Relaxed crystal structures

CaYTe2 (P63/mmc), relaxed in r2SCAN+rVV10:
{"group": "P6_3/mmc", "cell": {"a": 4.281, "c": 15.276}, "sites": [["Ca", "2a", 0, 0, 0], ["Y", "2d", "1/3", "2/3", 0.75], ["Te", "4f", "1/3", "2/3", 0.1243]]}

CaScTe2 (P63/mmc), relaxed in r2SCAN+rVV10:
{"group": "P6_3/mmc", "cell": {"a": 4.175, "c": 15.05}, "sites": [["Ca", "2a", 0, 0, 0], ["Sc", "2d", "1/3", "2/3", 0.75], ["Te", "4f", "1/3", "2/3", 0.1302]]}

CaMg3Te4 (P4/mmm), relaxed in r2SCAN+rVV10:
{"group": "P4/mmm", "cell": {"a": 4.288, "c": 12.019}, "sites": [["Ca", "1a", 0, 0, 0], ["Mg", "1b", 0, 0, 0.5], ["Mg", "2h", 0.5, 0.5, 0.2545], ["Te", "1c", 0.5, 0.5, 0], ["Te", "1d", 0.5, 0.5, 0.5], ["Te", "2g", 0, 0, 0.2596]]}

BaCa4Te5 (I4/mmm), relaxed in r2SCAN+rVV10:
{"group": "I4/mmm", "cell": {"a": 4.62, "c": 32.353}, "sites": [["Ba", "2a", 0, 0, 0], ["Ca", "4e", 0, 0, 0.2021], ["Ca", "4e", 0, 0, 0.397], ["Te", "2b", 0, 0, 0.5], ["Te", "4e", 0, 0, 0.1054], ["Te", "4e", 0, 0, 0.2993]]}

CaMg4Te5 (C2/m), relaxed in r2SCAN+rVV10:
{"group": "C2/m", "cell": {"a": 14.102, "b": 4.25, "c": 10.425, "beta": 119.54}, "sites": [["Ca", "2a", 0, 0, 0], ["Mg", "4i", 0.2012, 0, 0.7954], ["Mg", "4i", 0.4029, 0, 0.6004], ["Te", "2c", 0, 0, 0.5], ["Te", "4i", 0.2056, 0, 0.3107], ["Te", "4i", 0.3937, 0, 0.1084]]}

CaMg4Te5 (I4/mmm), relaxed in r2SCAN+rVV10:
{"group": "I4/mmm", "cell": {"a": 4.271, "c": 29.932}, "sites": [["Ca", "2a", 0, 0, 0], ["Mg", "4e", 0, 0, 0.2017], ["Mg", "4e", 0, 0, 0.398], ["Te", "2b", 0, 0, 0.5], ["Te", "4e", 0, 0, 0.1045], ["Te", "4e", 0, 0, 0.2994]]}

CaMg4Te5 (P63/mmc), relaxed in r2SCAN+rVV10:
{"group": "P6_3/mmc", "cell": {"a": 4.246, "c": 34.785}, "sites": [["Ca", "2a", 0, 0, 0], ["Mg", "4f", "1/3", "2/3", 0.6032], ["Mg", "4f", "1/3", "2/3", 0.7012], ["Te", "4f", "1/3", "2/3", 0.0559], ["Te", "4e", 0, 0, 0.1524], ["Te", "2c", "1/3", "2/3", 0.25]]}

CaMg4Te5 (I-4), relaxed in r2SCAN+rVV10:
{"group": "I-4", "cell": {"a": 10.346, "c": 6.586}, "sites": [["Ca", "2a", 0, 0, 0], ["Mg", "8g", 0.1947, 0.4009, 0.0021], ["Te", "2d", 0, 0.5, 0.75], ["Te", "8g", 0.1083, 0.2114, 0.2716]]}
